Relaxed structures from a DFT study of one Cs atom on free-standing monolayer 1H-WSe2 with two Se vacancies, one in each face and as close as they can be

They can include metastable forms and reference structures, such as a clean host or a free molecule. Learned potentials proposed many of the starting structures, and made any amorphous part.

A slab (CsSe52W27, net moment 1 μB), relaxed in r2SCAN+rVV10:
80
Lattice="14.8463 8.5715 0 -14.8463 8.5715 0 0 0 17" pbc="T T F"
Se 1.57 2.749 5.81
Se -1.616 2.803 5.788
Se -4.939 2.876 5.798
Se 4.918 2.864 5.804
Se -9.917 5.745 5.795
Se -6.605 5.743 5.801
Se -3.296 5.719 5.8
Se -0.005 5.719 5.796
Se 3.28 5.695 5.803
Se 6.602 5.735 5.803
Se 9.936 5.761 5.801
Se -11.702 8.594 5.81
Se -8.296 8.601 5.802
Se -4.956 8.604 5.804
Se -1.654 8.596 5.801
Se 1.649 8.588 5.801
Se 4.952 8.586 5.804
Se 8.289 8.6 5.801
Se 11.69 8.626 5.816
Se 6.596 11.45 5.801
Se -6.6 11.458 5.803
Se -3.276 11.487 5.801
Se 0 11.465 5.799
Se 3.284 11.466 5.799
Se -1.552 14.419 5.816
Se 1.599 14.38 5.788
W 1.352 0.804 7.458
W -1.393 0.938 7.452
W -6.596 3.833 7.463
W -3.285 3.805 7.462
W -0.023 3.803 7.46
W 3.258 3.777 7.464
W 6.585 3.827 7.464
W -11.585 6.687 7.46
W -8.269 6.693 7.463
W -4.947 6.688 7.463
W -1.649 6.68 7.462
W 1.641 6.673 7.463
W 4.937 6.672 7.463
W 8.27 6.694 7.463
W 11.605 6.725 7.458
W -9.967 9.541 7.464
W -6.621 9.548 7.463
W 6.615 9.54 7.463
W -3.298 9.567 7.463
W 0 9.551 7.463
W 3.298 9.552 7.463
W 9.951 9.557 7.462
W -4.935 12.423 7.463
W -1.616 12.447 7.462
W 1.631 12.433 7.462
W 4.939 12.412 7.462
W 0.096 15.505 7.452
Se -1.614 2.801 9.128
Se 1.568 2.751 9.111
Se -4.941 2.877 9.126
Se 4.921 2.865 9.124
Se -9.917 5.744 9.127
Se -6.605 5.743 9.124
Se -3.296 5.72 9.125
Se -0.005 5.719 9.127
Se 3.28 5.698 9.124
Se 6.603 5.736 9.123
Se 9.937 5.761 9.12
Se -11.701 8.591 9.111
Se -8.294 8.6 9.124
Se -4.956 8.604 9.121
Se -1.654 8.595 9.123
Se 1.649 8.588 9.124
Se 4.952 8.587 9.121
Se 8.288 8.599 9.124
Se 11.693 8.627 9.099
Se -6.599 11.458 9.123
Se -3.277 11.486 9.124
Se 0 11.462 9.125
Se 3.285 11.466 9.125
Se 6.596 11.45 9.123
Se -1.55 14.422 9.1
Se 1.598 14.382 9.128
Cs -0.006 0.012 11.212

A slab (CsSe52W27, net moment 1 μB), relaxed in r2SCAN+rVV10:
80
Lattice="14.8463 8.5715 0 -14.8463 8.5715 0 0 0 17" pbc="T T F"
Se 3.245 5.919 6.03
Se -8.146 8.464 6.032
Se -3.506 11.371 6.03
Se 3.442 11.392 6.033
Se -4.89 2.822 6.142
Se -1.636 2.88 6.069
Se 1.564 2.999 6.096
Se -9.748 5.626 6.074
Se -6.522 5.656 6.107
Se -3.269 5.739 6.107
Se 6.508 5.67 6.115
Se 9.799 5.679 6.148
Se -0.02 5.816 6.147
Se -11.518 8.436 6.127
Se -4.959 8.542 6.123
Se 8.24 8.531 6.107
Se 11.535 8.548 6.071
Se 4.968 8.593 6.123
Se -1.657 8.67 6.115
Se 1.604 8.722 6.118
Se -6.753 11.391 6.118
Se 6.686 11.39 6.107
Se -1.817 14.286 6.095
Se 1.78 14.328 6.128
Se 4.72 2.761 6.218
Se -0.033 11.673 6.218
W -1.887 1.09 7.791
W 2.785 1.653 7.799
W -6.538 3.773 7.784
W -3.238 3.845 7.787
W 6.456 3.772 7.786
W -0.089 3.874 7.792
W 3.13 4.19 7.791
W -8.153 6.606 7.787
W -4.921 6.639 7.783
W 8.149 6.638 7.785
W 4.903 6.695 7.784
W 11.448 6.708 7.792
W -1.675 6.765 7.785
W 1.647 6.824 7.786
W -9.697 9.241 7.792
W -6.632 9.477 7.785
W -3.348 9.548 7.784
W 6.636 9.511 7.783
W 9.896 9.45 7.787
W 3.322 9.574 7.784
W -0.039 9.664 7.786
W -5.088 12.304 7.787
W -2.066 12.336 7.791
W 1.993 12.347 7.792
W 5.048 12.327 7.787
W -0.041 13.902 7.799
W 3.537 15.099 7.795
Se -4.896 2.825 9.431
Se 4.728 2.767 9.363
Se 9.79 5.676 9.428
Se -0.022 5.825 9.429
Se -4.958 8.54 9.442
Se 4.97 8.593 9.442
Se -0.034 11.663 9.363
Se -1.646 2.897 9.514
Se 1.571 3.024 9.503
Se -9.736 5.619 9.507
Se -6.518 5.655 9.461
Se -3.272 5.745 9.462
Se 6.508 5.672 9.454
Se 3.249 5.93 9.543
Se -11.491 8.431 9.475
Se -8.134 8.461 9.542
Se 8.234 8.531 9.462
Se 11.515 8.548 9.513
Se -1.659 8.67 9.454
Se 1.605 8.722 9.451
Se -6.753 11.39 9.452
Se -3.513 11.362 9.542
Se 3.45 11.383 9.542
Se 6.688 11.387 9.46
Se -1.835 14.267 9.505
Se 1.797 14.306 9.475
Cs -14.795 8.544 10.97

A slab (CsSe52W27, net moment 1 μB), relaxed in r2SCAN+rVV10:
80
Lattice="14.8463 8.5715 0 -14.8463 8.5715 0 0 0 17" pbc="T T F"
Se 9.717 5.61 6.247
Se -3.24 5.907 6.178
Se 3.238 5.902 6.175
Se -8.123 8.427 6.175
Se 8.116 8.424 6.18
Se -3.487 11.392 6.18
Se 3.491 11.384 6.178
Se 5.129 14.177 6.249
Se -1.556 2.993 6.274
Se 1.561 2.992 6.264
Se -6.467 5.611 6.264
Se 6.464 5.612 6.26
Se -0.003 5.916 6.259
Se -11.493 8.42 6.27
Se 11.479 8.418 6.283
Se -4.951 8.575 6.269
Se 4.948 8.57 6.268
Se -1.628 8.741 6.261
Se 1.625 8.736 6.262
Se -6.752 11.365 6.26
Se 6.757 11.363 6.262
Se -1.809 14.312 6.282
Se 1.817 14.3 6.272
Se -4.716 2.726 6.368
Se 4.722 2.725 6.361
Se 0.003 11.689 6.366
W -6.448 3.722 7.936
W 6.449 3.723 7.932
W 0.005 4.053 7.948
W -3.143 4.177 7.944
W 3.147 4.171 7.939
W -8.101 6.579 7.935
W 8.091 6.576 7.937
W -4.887 6.674 7.932
W 4.883 6.669 7.93
W 1.652 6.842 7.936
W -1.657 6.85 7.937
W -9.671 9.208 7.938
W 9.659 9.212 7.945
W -6.632 9.467 7.93
W 6.624 9.464 7.932
W -3.336 9.579 7.932
W 3.334 9.574 7.931
W -0.001 9.696 7.935
W -5.102 12.292 7.936
W -2.03 12.338 7.943
W 2.04 12.334 7.942
W 5.103 12.287 7.936
W 3.528 15.102 7.947
W -2.807 1.623 7.965
W 2.813 1.627 7.95
W 0.008 13.914 7.964
W -3.534 15.098 7.952
Se -4.724 2.732 9.52
Se -10.115 11.302 9.514
Se 0.004 11.682 9.519
Se -1.571 3.039 9.65
Se 1.577 3.023 9.642
Se -6.464 5.614 9.603
Se 6.459 5.611 9.604
Se 9.697 5.599 9.637
Se -0.002 5.933 9.623
Se -11.458 8.416 9.635
Se 11.429 8.41 9.644
Se -4.953 8.575 9.591
Se 4.947 8.569 9.591
Se -1.631 8.745 9.607
Se 1.628 8.738 9.605
Se -6.756 11.361 9.603
Se 6.757 11.359 9.606
Se 5.144 14.17 9.631
Se -1.841 14.274 9.642
Se 1.851 14.266 9.649
Se -3.246 5.923 9.694
Se 3.244 5.913 9.694
Se -8.11 8.427 9.692
Se 8.097 8.42 9.693
Se -3.498 11.379 9.691
Se 3.502 11.372 9.692
Cs 14.811 8.563 10.825

A slab (CsSe52W27, net moment 1 μB), relaxed in r2SCAN+rVV10:
80
Lattice="14.8463 8.5715 0 -14.8463 8.5715 0 0 0 17" pbc="T T F"
Se 14.628 8.588 5.78
Se -1.77 2.798 5.877
Se 1.584 2.811 5.869
Se 4.908 2.862 5.902
Se -6.626 5.693 5.906
Se -3.349 5.684 5.921
Se -0.054 5.701 5.887
Se 3.267 5.7 5.903
Se 6.601 5.733 5.935
Se -11.655 8.591 5.867
Se -8.302 8.58 5.898
Se -4.993 8.573 5.916
Se -1.698 8.57 5.907
Se 1.613 8.57 5.898
Se 4.944 8.565 5.913
Se 9.916 11.33 5.95
Se -3.339 11.45 5.915
Se -0.06 11.444 5.898
Se 3.25 11.43 5.894
Se 6.579 11.412 5.903
Se -6.623 11.457 5.919
Se 1.552 14.298 5.86
Se 4.905 14.283 5.877
Se -1.742 14.369 5.919
Se 9.931 5.814 5.962
Se 8.342 8.57 5.96
W 1.44 0.864 7.484
W -0.063 3.769 7.526
W -9.98 9.523 7.55
W 13.086 9.506 7.54
W 3.22 15.241 7.515
W -0.047 15.352 7.496
W -3.329 3.776 7.601
W 3.238 3.779 7.554
W 6.56 3.814 7.581
W -8.297 6.663 7.552
W -4.99 6.658 7.577
W -1.694 6.654 7.566
W 1.604 6.652 7.555
W 4.917 6.659 7.578
W 8.254 6.683 7.62
W -6.65 9.532 7.571
W -3.341 9.534 7.577
W -0.04 9.529 7.562
W 3.268 9.524 7.562
W 6.596 9.523 7.582
W 10.019 9.462 7.648
W -4.967 12.41 7.591
W -1.688 12.406 7.573
W 1.59 12.402 7.55
W 4.907 12.381 7.552
W 8.221 12.358 7.576
W 11.551 6.799 7.651
Se -1.634 2.78 9.227
Se 1.54 2.752 9.175
Se 4.885 2.843 9.225
Se -6.651 5.707 9.229
Se -3.335 5.705 9.246
Se -0.04 5.677 9.208
Se 3.244 5.687 9.223
Se -11.714 8.558 9.172
Se -8.325 8.569 9.217
Se -4.998 8.575 9.235
Se -1.685 8.567 9.229
Se 1.613 8.564 9.219
Se 4.921 8.574 9.233
Se -6.633 11.436 9.241
Se -3.324 11.445 9.244
Se -0.038 11.439 9.226
Se 3.248 11.445 9.215
Se 6.554 11.432 9.229
Se 4.876 14.299 9.197
Se -1.629 14.364 9.227
Se 1.566 14.364 9.19
Se 6.565 5.716 9.253
Se 9.922 5.738 9.274
Se 8.267 8.599 9.267
Se 9.866 11.396 9.263
Se 11.63 8.596 9.383
Cs 14.816 8.558 11.22

A slab (CsSe52W27, net moment 1 μB), relaxed in r2SCAN+rVV10:
80
Lattice="14.8463 8.5715 0 -14.8463 8.5715 0 0 0 17" pbc="T T F"
Se -3.24 5.904 6.737
Se 3.238 5.905 6.736
Se -8.09 8.421 6.736
Se 8.083 8.419 6.737
Se -3.505 11.379 6.735
Se 3.501 11.38 6.735
Se -1.561 2.993 6.83
Se 1.565 2.997 6.827
Se -9.7 5.601 6.792
Se -6.464 5.614 6.829
Se 6.46 5.614 6.828
Se 9.696 5.601 6.795
Se -0.002 5.937 6.789
Se -11.424 8.428 6.818
Se 11.415 8.424 6.818
Se -4.942 8.566 6.834
Se 4.937 8.567 6.834
Se -1.632 8.735 6.831
Se 1.627 8.735 6.831
Se -6.748 11.359 6.826
Se 6.745 11.359 6.826
Se -1.827 14.299 6.831
Se 1.824 14.3 6.832
Se -4.75 2.742 6.914
Se 4.749 2.743 6.914
Se -0.001 11.671 6.914
Cs 0.015 0.071 8.501
W 0.001 4.115 8.5
W -3.157 4.181 8.5
W 3.158 4.182 8.5
W -11.276 6.528 8.5
W 11.277 6.529 8.5
W -8.095 6.574 8.5
W 8.087 6.574 8.5
W -4.881 6.67 8.5
W 4.877 6.67 8.5
W -1.644 6.835 8.5
W 1.639 6.833 8.5
W -9.619 9.218 8.5
W 9.612 9.216 8.5
W -6.612 9.461 8.5
W 6.605 9.461 8.5
W -3.34 9.574 8.5
W 3.335 9.574 8.5
W -0.002 9.686 8.5
W -11.962 10.22 8.5
W 11.958 10.216 8.5
W -8.381 12.3 8.5
W -5.107 12.291 8.5
W -2.062 12.316 8.5
W 2.059 12.317 8.5
W 5.103 12.292 8.5
W 8.378 12.299 8.5
W -0.003 13.824 8.5
Se -4.75 2.742 10.087
Se 4.75 2.743 10.086
Se -0.001 11.671 10.085
Se -1.561 2.993 10.171
Se 1.565 2.997 10.174
Se -9.7 5.601 10.208
Se -6.464 5.614 10.171
Se 6.46 5.614 10.173
Se 9.696 5.601 10.205
Se -0.002 5.937 10.211
Se -11.423 8.427 10.182
Se 11.414 8.424 10.183
Se -4.942 8.566 10.166
Se 4.937 8.567 10.167
Se -1.632 8.735 10.17
Se 1.627 8.735 10.169
Se -6.748 11.359 10.174
Se 6.745 11.359 10.174
Se -1.827 14.299 10.168
Se 1.823 14.3 10.168
Se -3.241 5.905 10.264
Se 3.238 5.905 10.264
Se -8.09 8.421 10.264
Se 8.083 8.419 10.264
Se -3.505 11.379 10.265
Se 3.501 11.38 10.265
